Relaxed point defects in Sc2SeS2 (Fddd)

Each is one defect in a periodic cell, named by the atoms that it adds and removes. Nearby atoms may have rearranged, and its site needn't be the most stable one. Unless it was free, the lattice is the bulk crystal's, which may come from another functional.

One S vacancy (S23Sc24Se12, charge +2), loosely relaxed in r2SCAN+rVV10:
59
Lattice="-10.7518 0 0 -5.3759 -11.0755 0 -5.3759 0 11.0901" pbc="T T T"
Sc -14.831 -10.178 0.91
Sc -4.041 -2.776 0.87
S -6.626 -10.195 0.971
S -12.23 -10.073 0.968
S -11.911 -6.502 0.965
S -6.859 -6.401 0.995
S -6.608 -2.836 0.983
S -12.215 -2.719 0.981
Sc -9.381 -6.239 1.051
Se -9.391 -8.332 2.694
Sc -6.707 -8.306 2.744
Sc -12.118 -4.587 2.736
Sc -6.715 -0.916 2.698
Se -4.033 -0.819 2.722
Sc -12.083 -8.291 2.838
Se -14.772 -8.227 2.781
Se -4.009 -4.676 2.777
Se -9.405 -0.994 2.764
Sc -12.101 -0.903 2.808
Sc -6.664 -4.609 2.856
Se -9.381 -4.471 2.877
S -12.203 -10.204 4.551
S -17.349 -10.108 4.578
Sc -14.776 -10.149 4.625
S -6.821 -6.527 4.597
S -11.974 -6.396 4.564
S -12.197 -2.787 4.556
S -6.578 -2.703 4.553
Sc -4.01 -2.687 4.612
Sc -9.395 -6.5 4.7
Sc -12.058 -4.576 6.387
S -9.293 -0.982 6.44
Sc -6.691 -0.946 6.401
Sc -17.463 -8.339 6.46
S -9.285 -8.284 6.537
S -9.494 -4.69 6.537
S -14.657 -4.488 6.451
S -4.124 -0.958 6.537
S -14.88 -8.423 6.617
Sc -14.761 -6.302 8.003
Sc -14.793 -10.402 8.201
Sc -9.448 -10.176 8.265
Se -12.155 -10.093 8.322
Se -12.131 -6.543 8.29
Se -6.691 -2.858 8.31
Sc -9.378 -2.835 8.286
Se -12.073 -2.709 8.319
Se -17.458 -10.177 8.446
Se -17.406 -6.464 8.407
Sc -9.447 -6.466 8.35
Sc -14.77 -2.737 8.394
S -14.676 -4.775 10.036
S -9.44 -8.351 10.121
S -9.519 -4.603 10.107
S -9.304 -0.977 10.093
S -14.902 -0.882 10.119
Sc -12.099 -4.624 10.203
Sc -6.726 -0.945 10.205
Sc -17.764 -8.285 10.291

One Se vacancy (S24Sc24Se11, charge +2), relaxed in r2SCAN+rVV10:
59
Lattice="-10.7518 0 0 -5.3759 -11.0755 0 -5.3759 0 11.0901" pbc="T T T"
Sc -14.774 -10.336 0.665
Sc -9.439 -6.379 0.833
Sc -4.037 -2.79 0.9
S -6.525 -10.159 0.968
S -12.012 -6.524 1.026
S -6.848 -6.407 0.972
S -6.609 -2.796 0.978
S -12.21 -2.702 0.984
S -12.304 -9.998 1.066
Sc -6.902 -8.263 2.658
Sc -12.097 -4.588 2.727
Sc -6.712 -0.911 2.73
Se -9.409 -8.37 2.77
Se -4.035 -4.752 2.77
Sc -6.725 -4.585 2.812
Se -9.411 -4.51 2.769
Sc -12.107 -0.911 2.808
Se -9.41 -0.888 2.77
Se -4.034 -0.844 2.769
Sc -11.92 -8.263 2.881
S -17.269 -9.997 4.473
S -6.813 -6.524 4.512
S -12.295 -10.159 4.57
S -11.977 -6.407 4.568
S -12.211 -2.796 4.558
Sc -4.033 -2.789 4.64
S -6.612 -2.701 4.556
Sc -9.386 -6.378 4.706
Sc -14.8 -10.336 4.874
Sc -17.463 -8.287 6.427
Sc -12.098 -4.598 6.433
Sc -6.691 -0.94 6.445
S -14.881 -8.384 6.503
S -9.287 -8.243 6.505
S -9.517 -4.655 6.549
S -14.671 -4.595 6.488
S -4.139 -0.976 6.495
S -9.301 -0.934 6.587
Sc -9.403 -10.142 8.199
Sc -14.777 -6.47 8.247
Se -17.469 -10.215 8.314
Se -12.092 -10.093 8.316
Se -12.096 -6.524 8.313
Se -17.472 -6.382 8.314
Se -6.715 -2.851 8.314
Sc -14.78 -2.813 8.296
Sc -9.406 -2.809 8.331
Se -12.092 -2.695 8.315
Sc -14.783 -10.146 8.432
Sc -9.416 -6.474 8.38
S -14.897 -0.936 10.039
S -9.318 -8.383 10.129
S -14.914 -8.243 10.12
S -14.685 -4.655 10.083
S -9.532 -4.595 10.136
S -9.307 -0.977 10.137
Sc -17.489 -8.287 10.201
Sc -12.105 -4.601 10.194
Sc -6.755 -0.944 10.185

One Sc vacancy (S24Sc23Se12, charge -3), loosely relaxed in r2SCAN+rVV10:
59
Lattice="-10.7518 0 0 -5.3759 -11.0755 0 -5.3759 0 11.0901" pbc="T T T"
Sc -9.439 -6.483 0.826
Sc -4.001 -2.753 0.821
Sc -14.788 -10.157 0.869
S -6.61 -10.198 0.996
S -12.213 -10.113 1
S -12.009 -6.52 0.993
S -6.844 -6.407 0.986
S -6.597 -2.831 0.985
S -12.183 -2.717 0.997
Sc -6.718 -8.307 2.73
Sc -12.092 -4.621 2.706
Sc -6.716 -0.932 2.731
Se -9.417 -8.361 2.785
Se -14.788 -8.272 2.777
Sc -12.114 -8.303 2.825
Se -4.023 -4.684 2.774
Se -9.408 -4.55 2.774
Sc -6.717 -4.619 2.831
Se -9.395 -0.965 2.778
Sc -12.073 -0.928 2.824
Se -4.015 -0.877 2.782
S -12.206 -10.201 4.556
S -17.37 -10.109 4.558
S -6.855 -6.513 4.552
S -11.992 -6.406 4.57
S -12.205 -2.831 4.565
S -6.588 -2.727 4.552
Sc -9.41 -6.452 4.687
Sc -4.034 -2.785 4.687
Sc -14.788 -10.157 4.813
S -14.937 -8.248 6.427
Sc -12.102 -4.618 6.445
S -9.258 -0.989 6.422
Sc -17.433 -8.358 6.479
S -9.295 -8.237 6.518
S -9.538 -4.669 6.549
S -14.666 -4.567 6.543
S -4.149 -1.002 6.524
Sc -6.763 -0.883 6.473
Se -17.5 -10.228 8.3
Sc -9.404 -10.155 8.276
Se -12.06 -10.091 8.298
Sc -14.788 -6.588 8.27
Se -12.084 -6.536 8.323
Se -17.472 -6.391 8.327
Se -6.698 -2.843 8.325
Se -12.085 -2.703 8.326
Sc -9.387 -2.641 8.273
Sc -9.398 -6.469 8.372
Sc -14.776 -2.775 8.374
Sc -17.407 -8.384 10.146
S -9.28 -8.346 10.13
S -14.664 -4.667 10.096
S -9.539 -4.57 10.089
S -14.918 -0.893 10.126
Sc -6.79 -0.853 10.148
S -14.905 -8.224 10.151
Sc -12.101 -4.621 10.203
S -9.293 -1.005 10.154

One Sc vacancy (S24Sc23Se12, charge -2, atomic moments summing to 0.6 μB), relaxed in r2SCAN+rVV10:
59
Lattice="-10.7518 0 0 -5.3759 -11.0755 0 -5.3759 0 11.0901" pbc="T T T"
Sc -9.43 -6.481 0.831
Sc -4.003 -2.755 0.829
Sc -14.782 -10.156 0.882
S -6.604 -10.202 0.995
S -12.209 -10.109 0.994
S -12.005 -6.517 0.997
S -6.837 -6.412 0.982
S -6.594 -2.826 0.985
S -12.179 -2.72 0.997
Sc -6.728 -8.308 2.728
Sc -12.1 -4.617 2.712
Sc -6.717 -0.926 2.729
Se -9.421 -8.367 2.781
Se -14.794 -8.258 2.785
Sc -12.111 -8.308 2.829
Se -4.033 -4.688 2.769
Sc -6.724 -4.621 2.822
Se -9.418 -4.549 2.772
Se -9.405 -0.978 2.784
Sc -12.087 -0.929 2.828
Se -4.027 -0.872 2.783
S -6.584 -2.731 4.548
S -12.201 -10.203 4.563
S -17.367 -10.108 4.561
S -6.847 -6.507 4.551
S -11.983 -6.41 4.569
S -12.2 -2.825 4.571
Sc -9.403 -6.451 4.673
Sc -4.028 -2.79 4.674
Sc -14.784 -10.156 4.786
Sc -12.095 -4.618 6.433
Sc -17.446 -8.324 6.452
S -14.952 -8.286 6.464
S -9.303 -8.236 6.523
S -9.529 -4.664 6.538
S -14.661 -4.574 6.54
S -4.135 -1.004 6.522
S -9.238 -0.95 6.464
Sc -6.743 -0.913 6.451
Se -17.495 -10.21 8.294
Sc -9.406 -10.158 8.254
Se -12.071 -10.106 8.296
Sc -14.793 -6.564 8.282
Se -12.09 -6.535 8.322
Se -17.48 -6.386 8.327
Se -6.712 -2.85 8.327
Se -12.102 -2.702 8.323
Sc -9.399 -2.671 8.28
Sc -9.404 -6.457 8.371
Sc -14.787 -2.781 8.372
S -9.256 -8.371 10.106
S -14.891 -8.227 10.144
S -14.657 -4.66 10.102
S -9.531 -4.577 10.101
S -9.299 -1.009 10.142
S -14.934 -0.868 10.108
Sc -17.383 -8.346 10.176
Sc -12.093 -4.62 10.21
Sc -6.806 -0.893 10.179

One interstitial S atom (S25Sc24Se12, charge -2), relaxed in r2SCAN+rVV10:
61
Lattice="-10.7518 0 0 -5.3759 -11.0755 0 -5.3759 0 11.0901" pbc="T T T"
Sc -14.743 -10.192 0.881
Sc -9.408 -6.16 0.901
S -8.621 -3.779 0.909
Sc -3.848 -2.821 0.895
S -6.235 -2.531 0.916
S -6.56 -10.248 0.977
S -12.172 -10.065 0.976
S -11.982 -6.466 0.991
S -6.807 -6.443 0.97
S -12.052 -2.759 1.005
Se -9.42 -8.337 2.69
Sc -6.744 -8.283 2.696
Sc -6.939 -4.455 2.657
Sc -6.575 -0.858 2.716
Se -14.779 -8.272 2.751
Sc -12.09 -8.28 2.819
Sc -12.155 -4.668 2.815
Se -4.074 -4.695 2.773
Sc -12.023 -0.967 2.824
Se -9.324 -0.998 2.772
Se -3.904 -0.834 2.807
Se -9.575 -4.589 3.326
S -17.336 -10.128 4.533
S -6.861 -6.541 4.541
S -6.59 -2.676 4.523
Sc -14.774 -10.186 4.637
S -12.187 -10.175 4.574
S -12.062 -6.513 4.634
S -12.212 -2.824 4.606
Sc -4.02 -2.796 4.631
Sc -9.433 -6.642 4.737
Sc -17.477 -8.334 6.382
S -14.651 -4.61 6.418
Sc -6.727 -0.924 6.406
S -14.907 -8.443 6.476
Sc -12.087 -4.648 6.453
S -4.158 -0.977 6.503
S -9.29 -0.886 6.532
S -9.304 -8.333 6.6
S -9.526 -4.735 6.62
Sc -14.736 -6.577 8.143
Se -17.446 -10.231 8.329
Sc -9.381 -10.202 8.296
Se -12.069 -10.109 8.328
Se -17.496 -6.45 8.262
Se -6.733 -2.852 8.272
Sc -14.805 -2.83 8.265
Sc -9.419 -2.816 8.284
Se -12.123 -2.69 8.292
Sc -14.762 -10.169 8.403
Se -12.1 -6.511 8.375
Sc -9.427 -6.49 8.433
S -14.92 -4.81 9.738
S -9.269 -8.402 10.137
S -14.885 -8.248 10.098
S -9.576 -4.565 10.13
S -9.212 -0.996 10.101
S -14.864 -0.923 10.085
Sc -17.429 -8.281 10.2
Sc -6.668 -0.967 10.213
Sc -12.277 -4.471 10.307

One interstitial Se atom (S24Sc24Se13, charge -2), loosely relaxed in r2SCAN+rVV10:
61
Lattice="-10.7518 0 0 -5.3759 -11.0755 0 -5.3759 0 11.0901" pbc="T T T"
Sc -14.751 -10.187 0.879
Sc -9.416 -6.225 0.878
Se -8.738 -3.68 0.89
Sc -3.851 -2.834 0.89
S -6.236 -2.556 0.927
S -6.57 -10.234 0.973
S -12.177 -10.07 0.978
S -11.982 -6.467 0.99
S -6.816 -6.433 0.973
S -12.063 -2.742 1.009
Se -9.413 -8.345 2.696
Sc -6.736 -8.288 2.7
Sc -6.91 -4.471 2.689
Sc -6.57 -0.864 2.717
Se -14.776 -8.266 2.751
Sc -12.086 -8.279 2.821
Sc -12.128 -4.661 2.814
Se -4.054 -4.692 2.783
Sc -12.024 -0.954 2.821
Se -9.325 -0.982 2.776
Se -3.902 -0.844 2.807
Se -9.554 -4.562 3.368
S -17.343 -10.123 4.536
S -6.849 -6.543 4.539
S -6.588 -2.678 4.53
Sc -14.779 -10.182 4.636
S -12.191 -10.178 4.57
S -12.052 -6.512 4.628
S -12.213 -2.815 4.603
Sc -4.019 -2.793 4.644
Sc -9.424 -6.635 4.737
Sc -17.478 -8.332 6.385
S -14.643 -4.616 6.417
Sc -12.082 -4.643 6.443
Sc -6.727 -0.922 6.407
S -14.91 -8.451 6.471
S -4.158 -0.971 6.507
S -9.29 -0.891 6.529
S -9.303 -8.336 6.591
S -9.521 -4.729 6.625
Sc -14.718 -6.595 8.135
Se -17.448 -10.233 8.326
Sc -9.387 -10.191 8.293
Se -12.073 -10.105 8.325
Se -17.49 -6.456 8.262
Sc -14.795 -2.834 8.263
Sc -9.408 -2.818 8.29
Se -6.725 -2.848 8.277
Se -12.114 -2.697 8.298
Sc -14.765 -10.179 8.397
Se -12.088 -6.52 8.362
Sc -9.415 -6.494 8.421
S -14.928 -4.834 9.716
S -9.27 -8.392 10.137
S -14.885 -8.259 10.102
S -9.569 -4.575 10.127
S -9.229 -0.992 10.102
S -14.885 -0.906 10.076
Sc -17.435 -8.29 10.199
Sc -6.687 -0.959 10.214
Sc -12.252 -4.501 10.286

One interstitial Sc atom (S24Sc25Se12, charge +3), relaxed in r2SCAN+rVV10:
61
Lattice="-10.7518 0 0 -5.3759 -11.0755 0 -5.3759 0 11.0901" pbc="T T T"
Sc -9.375 -2.798 0.826
Sc -4.008 -2.8 0.819
Sc -14.761 -10.069 0.896
Sc -9.381 -6.602 0.897
S -6.573 -10.238 0.995
S -12.197 -10.129 0.988
S -11.945 -6.543 0.986
S -6.814 -6.436 1.001
S -12.058 -2.753 0.976
S -6.715 -2.843 0.975
Sc -6.699 -8.341 2.73
Se -4.025 -4.695 2.712
Se -3.99 -0.902 2.71
Se -9.386 -8.428 2.806
Sc -12.073 -8.335 2.822
Se -14.763 -8.246 2.805
Sc -12.136 -4.705 2.76
Se -9.399 -4.593 2.786
Se -9.367 -1.003 2.786
Sc -6.629 -0.889 2.766
Sc -6.661 -4.688 2.879
Sc -12.105 -0.911 2.874
S -12.192 -2.861 4.541
S -6.576 -2.733 4.546
S -12.185 -10.216 4.579
S -17.319 -10.131 4.585
S -11.963 -6.454 4.578
S -6.827 -6.546 4.585
Sc -4.009 -2.798 4.643
Sc -14.754 -10.13 4.724
Sc -9.393 -6.542 4.723
Sc -17.448 -8.34 6.45
Sc -12.075 -4.645 6.427
Sc -6.696 -0.949 6.432
S -14.865 -8.372 6.532
S -9.278 -8.299 6.531
S -9.498 -4.707 6.516
S -14.663 -4.615 6.495
S -4.108 -0.986 6.501
S -9.272 -0.889 6.515
Sc -9.358 -10.155 8.227
Sc -14.788 -6.516 8.226
Sc -14.759 -2.805 8.239
Sc -9.382 -2.799 8.226
Se -17.446 -10.265 8.33
Se -12.047 -10.103 8.325
Se -12.095 -6.569 8.319
Se -17.449 -6.41 8.328
Se -6.687 -2.854 8.321
Se -12.074 -2.747 8.323
Sc -14.766 -10.185 8.367
Sc -9.377 -6.487 8.365
S -9.28 -8.395 10.089
S -14.871 -8.276 10.088
S -9.486 -4.587 10.112
S -14.86 -0.955 10.149
S -9.288 -1.011 10.113
Sc -17.452 -8.337 10.208
Sc -12.026 -4.704 10.173
S -14.664 -4.646 10.153
Sc -6.748 -0.902 10.172

One interstitial Sc atom (S24Sc25Se12, charge +2, atomic moments summing to 0.6 μB), relaxed in r2SCAN+rVV10:
61
Lattice="-10.7518 0 0 -5.3759 -11.0755 0 -5.3759 0 11.0901" pbc="T T T"
Sc -9.371 -2.801 0.839
Sc -4.01 -2.797 0.84
Sc -14.76 -10.084 0.9
Sc -9.386 -6.584 0.9
S -6.574 -10.234 0.988
S -12.193 -10.125 0.984
S -11.953 -6.547 0.984
S -6.819 -6.44 0.993
S -12.055 -2.764 0.965
S -6.704 -2.835 0.969
Sc -6.698 -8.341 2.728
Sc -12.13 -4.694 2.741
Se -4.026 -4.699 2.731
Sc -6.643 -0.905 2.742
Se -3.993 -0.897 2.736
Se -9.386 -8.419 2.803
Se -14.761 -8.252 2.804
Sc -12.074 -8.338 2.828
Se -9.397 -4.593 2.806
Se -9.375 -1.003 2.803
Sc -12.107 -0.925 2.849
Sc -6.662 -4.676 2.857
S -12.187 -2.859 4.539
S -6.579 -2.736 4.541
S -12.182 -10.22 4.575
S -17.326 -10.128 4.576
S -6.822 -6.545 4.576
S -11.964 -6.449 4.572
Sc -4.007 -2.799 4.637
Sc -14.758 -10.142 4.714
Sc -9.391 -6.537 4.718
Sc -17.446 -8.338 6.434
Sc -12.07 -4.642 6.42
Sc -6.696 -0.951 6.42
S -14.866 -8.381 6.535
S -9.275 -8.295 6.538
S -9.496 -4.708 6.517
S -14.655 -4.611 6.503
S -4.112 -0.99 6.507
S -9.271 -0.889 6.52
Sc -9.361 -10.158 8.228
Sc -14.784 -6.514 8.229
Sc -9.383 -2.8 8.239
Se -17.45 -10.26 8.327
Se -12.05 -10.112 8.325
Se -12.095 -6.56 8.319
Se -17.449 -6.414 8.324
Se -6.69 -2.855 8.319
Sc -14.759 -2.803 8.255
Se -12.075 -2.743 8.321
Sc -14.765 -10.188 8.374
Sc -9.385 -6.477 8.377
S -9.278 -8.401 10.093
S -14.867 -8.271 10.094
S -14.671 -4.654 10.144
S -9.479 -4.587 10.109
S -14.856 -0.951 10.146
S -9.29 -1.01 10.109
Sc -17.448 -8.335 10.209
Sc -12.026 -4.689 10.193
Sc -6.744 -0.911 10.188

S in place of one Sc atom (S25Sc23Se12, charge +1), relaxed in r2SCAN+rVV10:
60
Lattice="-10.7518 0 0 -5.3759 -11.0755 0 -5.3759 0 11.0901" pbc="T T T"
Sc -9.431 -6.424 0.84
Sc -4.02 -2.8 0.839
S -6.455 -10.197 1.015
S -12.393 -10.093 1.014
S -11.991 -6.506 0.984
S -6.86 -6.412 0.971
S -6.591 -2.814 0.971
S -12.212 -2.713 0.984
S -14.776 -10.143 1.161
Se -14.802 -8.326 2.595
Se -9.404 -0.891 2.6
Se -9.429 -8.378 2.74
Sc -6.828 -8.292 2.715
Sc -12.105 -4.608 2.702
Sc -6.632 -0.937 2.72
Se -4.031 -0.844 2.735
Sc -12.034 -8.276 2.841
Se -4.042 -4.719 2.768
Sc -6.73 -4.614 2.797
Se -9.418 -4.507 2.77
Sc -12.173 -0.933 2.83
S -12.234 -10.2 4.549
S -17.353 -10.097 4.55
S -6.826 -6.521 4.535
S -6.626 -2.704 4.537
S -11.995 -6.411 4.554
S -12.206 -2.804 4.55
Sc -14.794 -10.148 4.745
Sc -9.41 -6.43 4.689
Sc -4.038 -2.796 4.683
Sc -17.494 -8.312 6.422
Sc -12.105 -4.608 6.435
Sc -6.71 -0.909 6.424
S -14.896 -8.343 6.489
S -9.302 -8.261 6.501
S -9.532 -4.661 6.516
S -14.678 -4.562 6.514
S -4.149 -0.965 6.499
S -9.309 -0.88 6.484
Se -17.465 -10.218 8.312
Sc -9.408 -10.153 8.301
Se -12.105 -10.08 8.312
Se -12.109 -6.527 8.306
Se -17.474 -6.377 8.288
Sc -14.79 -6.45 8.261
Sc -9.406 -2.773 8.261
Se -6.722 -2.839 8.293
Se -12.086 -2.695 8.308
Sc -14.785 -10.153 8.376
Sc -9.415 -6.493 8.368
Sc -14.783 -2.734 8.368
S -14.933 -8.259 10.101
S -9.301 -8.343 10.092
S -14.68 -4.657 10.094
S -9.528 -4.568 10.092
S -9.276 -0.967 10.104
S -14.905 -0.886 10.083
Sc -17.527 -8.278 10.166
Sc -12.104 -4.614 10.187
Sc -6.678 -0.936 10.175

S in place of one Sc atom (S25Sc23Se12, charge -1), loosely relaxed in r2SCAN+rVV10:
60
Lattice="-10.7518 0 0 -5.3759 -11.0755 0 -5.3759 0 11.0901" pbc="T T T"
Sc -14.746 -10.173 0.832
Sc -9.411 -6.467 0.851
Sc -3.969 -2.855 0.95
S -6.569 -10.204 0.992
S -12.162 -10.107 0.978
S -11.99 -6.507 0.987
S -6.831 -6.391 0.983
S -12.128 -2.751 1.04
S -6.577 -2.821 1.004
Se -14.769 -8.195 2.645
Sc -6.724 -8.291 2.681
Sc -12.075 -4.622 2.749
Sc -6.684 -0.909 2.723
Se -9.397 -8.352 2.8
Sc -12.058 -8.296 2.814
Sc -6.728 -4.591 2.821
Se -9.406 -4.536 2.794
Sc -12.065 -0.925 2.844
Se -9.372 -0.937 2.787
Se -3.999 -0.889 2.848
Se -4.027 -4.738 2.86
S -17.326 -10.049 4.542
S -6.845 -6.474 4.528
S -12.191 -10.173 4.556
Sc -14.756 -9.95 4.614
S -11.97 -6.421 4.585
S -12.215 -2.825 4.593
S -6.632 -2.702 4.574
Sc -9.406 -6.419 4.705
Sc -4.039 -2.806 4.705
S -9.484 -0.975 6.211
Sc -17.38 -8.207 6.364
S -14.901 -8.189 6.372
Sc -6.733 -0.897 6.429
S -9.236 -8.244 6.528
Sc -12.098 -4.63 6.458
S -4.192 -0.999 6.526
S -14.667 -4.576 6.561
S -9.536 -4.624 6.586
S -10.001 -0.029 7.994
Se -17.477 -10.223 8.204
Sc -9.602 -10.19 8.218
Se -12.169 -10.129 8.289
Sc -14.757 -6.571 8.278
Se -12.062 -6.544 8.345
Se -17.441 -6.381 8.336
Se -6.815 -2.813 8.298
Se -12.175 -2.711 8.348
Sc -9.376 -6.448 8.364
Sc -14.867 -2.815 8.386
Sc -9.527 -2.606 8.416
S -9.166 -8.438 10.024
S -14.677 -4.668 10.11
S -9.546 -4.564 10.12
S -14.918 -0.89 10.089
Sc -17.323 -8.302 10.222
S -14.866 -8.231 10.153
Sc -12.11 -4.616 10.223
Sc -6.761 -0.925 10.229
S -9.214 -1.029 10.443

S in place of one Sc atom (S25Sc23Se12, charge -3), relaxed in r2SCAN+rVV10:
60
Lattice="-10.7518 0 0 -5.3759 -11.0755 0 -5.3759 0 11.0901" pbc="T T T"
Sc -9.442 -6.459 0.847
Sc -14.786 -10.131 0.868
Sc -3.986 -2.756 0.891
S -6.609 -10.175 1.037
S -12.204 -10.091 1.012
S -12.007 -6.491 1.017
S -6.847 -6.384 1.007
S -6.591 -2.812 1.014
S -12.163 -2.698 1.033
Sc -6.738 -8.275 2.747
Se -14.796 -8.194 2.74
Sc -12.104 -4.598 2.734
Sc -6.705 -0.903 2.738
Se -9.427 -8.354 2.796
Sc -12.107 -8.281 2.83
Se -4.03 -4.684 2.818
Se -9.422 -4.531 2.815
Se -9.395 -0.901 2.783
Se -4.011 -0.842 2.821
Sc -6.72 -4.598 2.856
Sc -12.072 -0.909 2.856
S -6.542 -2.711 4.545
S -12.217 -10.188 4.57
S -17.351 -10.078 4.586
S -6.873 -6.49 4.573
S -11.999 -6.399 4.584
S -12.218 -2.822 4.593
Sc -14.785 -9.988 4.748
Sc -9.421 -6.459 4.713
Sc -4.031 -2.75 4.715
S -9.26 -1.901 5.979
S -14.965 -8.055 6.357
Sc -17.453 -8.308 6.504
S -9.307 -8.248 6.538
Sc -12.118 -4.623 6.47
Sc -6.893 -0.883 6.499
S -9.562 -4.775 6.611
S -14.679 -4.516 6.582
S -4.222 -0.975 6.552
S -9.283 -0.093 6.988
Se -17.523 -10.172 8.334
Sc -9.424 -10.154 8.286
Sc -14.815 -6.534 8.298
Se -12.102 -2.677 8.338
Sc -9.411 -2.653 8.345
Se -12.02 -10.036 8.394
Se -12.115 -6.515 8.365
Sc -9.428 -6.498 8.424
Se -17.498 -6.362 8.36
Se -6.73 -2.811 8.382
Sc -14.802 -2.733 8.404
S -14.679 -4.628 10.131
S -9.554 -4.563 10.13
Sc -17.413 -8.352 10.174
S -9.278 -8.33 10.174
S -14.911 -8.19 10.162
Sc -12.117 -4.59 10.235
S -14.909 -0.875 10.161
Sc -6.787 -0.826 10.195
S -9.29 -1.01 10.252

S in place of one Sc atom (S25Sc23Se12, charge -2, atomic moments summing to 0.7 μB), loosely relaxed in r2SCAN+rVV10:
60
Lattice="-10.7518 0 0 -5.3759 -11.0755 0 -5.3759 0 11.0901" pbc="T T T"
Sc -9.456 -6.479 0.835
Sc -14.797 -10.154 0.869
Sc -4.016 -2.78 0.906
S -6.623 -10.204 1.02
S -12.219 -10.103 0.997
S -12.024 -6.501 1.002
S -6.866 -6.406 1.011
S -6.606 -2.825 1.011
S -12.186 -2.724 1.038
Sc -6.745 -8.303 2.737
Se -14.798 -8.229 2.74
Sc -12.109 -4.623 2.743
Sc -6.717 -0.916 2.728
Se -9.432 -8.362 2.79
Sc -12.116 -8.288 2.814
Se -4.046 -4.691 2.833
Se -9.432 -4.544 2.796
Se -9.4 -0.936 2.787
Se -4.022 -0.865 2.805
Sc -6.745 -4.604 2.853
Sc -12.082 -0.919 2.86
S -12.191 -10.191 4.551
S -17.347 -10.095 4.586
S -6.892 -6.495 4.553
S -12.003 -6.408 4.586
S -12.214 -2.824 4.596
S -6.595 -2.701 4.574
Sc -14.769 -10.053 4.739
Sc -9.434 -6.457 4.691
Sc -4.045 -2.766 4.717
S -14.988 -7.944 6.27
S -9.325 -1.432 6.278
Sc -17.456 -8.282 6.463
S -9.319 -8.254 6.521
Sc -12.121 -4.617 6.466
S -4.173 -0.974 6.54
Sc -6.767 -0.843 6.467
S -9.547 -4.7 6.592
S -14.675 -4.515 6.575
S -14.492 -10.646 7.153
Se -17.498 -10.191 8.288
Sc -9.352 -10.161 8.269
Sc -14.823 -6.529 8.288
Se -12.113 -6.529 8.343
Se -6.705 -2.815 8.335
Se -12.042 -10.066 8.404
Sc -9.431 -6.522 8.388
Se -17.508 -6.37 8.354
Sc -9.387 -2.852 8.444
Sc -14.777 -2.756 8.402
Se -12.076 -2.71 8.366
S -9.293 -8.371 10.129
S -14.918 -8.212 10.134
S -14.692 -4.636 10.13
S -14.924 -0.878 10.131
Sc -17.41 -8.358 10.168
S -9.56 -4.668 10.188
Sc -12.139 -4.634 10.243
S -9.292 -1.081 10.182
Sc -6.794 -0.922 10.233

Se in place of one Sc atom (S24Sc23Se13, charge -1), relaxed in r2SCAN+rVV10:
60
Lattice="-10.7518 0 0 -5.3759 -11.0755 0 -5.3759 0 11.0901" pbc="T T T"
Sc -14.801 -10.15 0.902
Sc -9.444 -6.361 0.904
Sc -4.028 -2.884 0.945
S -6.622 -10.212 0.959
S -12.243 -10.106 1.032
S -12.009 -6.521 0.988
S -6.862 -6.382 0.983
S -6.598 -2.828 0.981
S -12.208 -2.734 0.99
Se -9.422 -8.354 2.74
Sc -6.721 -8.31 2.688
Sc -12.101 -4.618 2.729
Se -14.799 -8.254 2.773
Se -4.039 -4.722 2.838
Sc -6.729 -4.592 2.828
Se -9.424 -4.516 2.812
Se -9.411 -0.975 2.78
Sc -12.084 -0.916 2.819
Sc -6.732 -0.932 2.751
Se -4.03 -0.866 2.751
Sc -12.125 -8.303 2.853
S -17.379 -10.086 4.529
S -6.856 -6.494 4.519
S -12.215 -10.201 4.573
S -11.99 -6.407 4.57
S -12.198 -2.812 4.557
S -6.584 -2.715 4.568
Sc -9.419 -6.495 4.668
Sc -4.025 -2.723 4.677
Sc -14.797 -10.157 4.786
S -14.925 -8.252 6.429
Sc -17.401 -8.236 6.361
Sc -12.071 -4.601 6.42
S -9.261 -0.986 6.445
S -9.265 -8.262 6.525
S -9.498 -4.707 6.507
S -14.638 -4.512 6.503
S -4.146 -0.95 6.526
Sc -6.766 -0.894 6.473
Se -17.552 -10.274 8.082
Sc -14.766 -6.45 8.133
Sc -9.359 -2.767 8.155
Sc -9.544 -10.135 8.289
Se -12.066 -6.522 8.29
Se -17.448 -6.43 8.343
Se -6.68 -2.868 8.314
Se -12.06 -2.697 8.31
Se -12.115 -10.104 8.351
Sc -9.376 -6.476 8.372
Sc -14.752 -2.743 8.362
Se -15.485 -10.203 9.37
S -9.246 -8.357 10.126
S -14.769 -8.031 10.096
S -14.664 -4.645 10.069
S -9.521 -4.584 10.091
S -14.856 -0.88 10.122
Sc -17.413 -8.385 10.237
Sc -12.09 -4.624 10.185
S -9.23 -1.189 10.16
Sc -6.661 -0.925 10.169
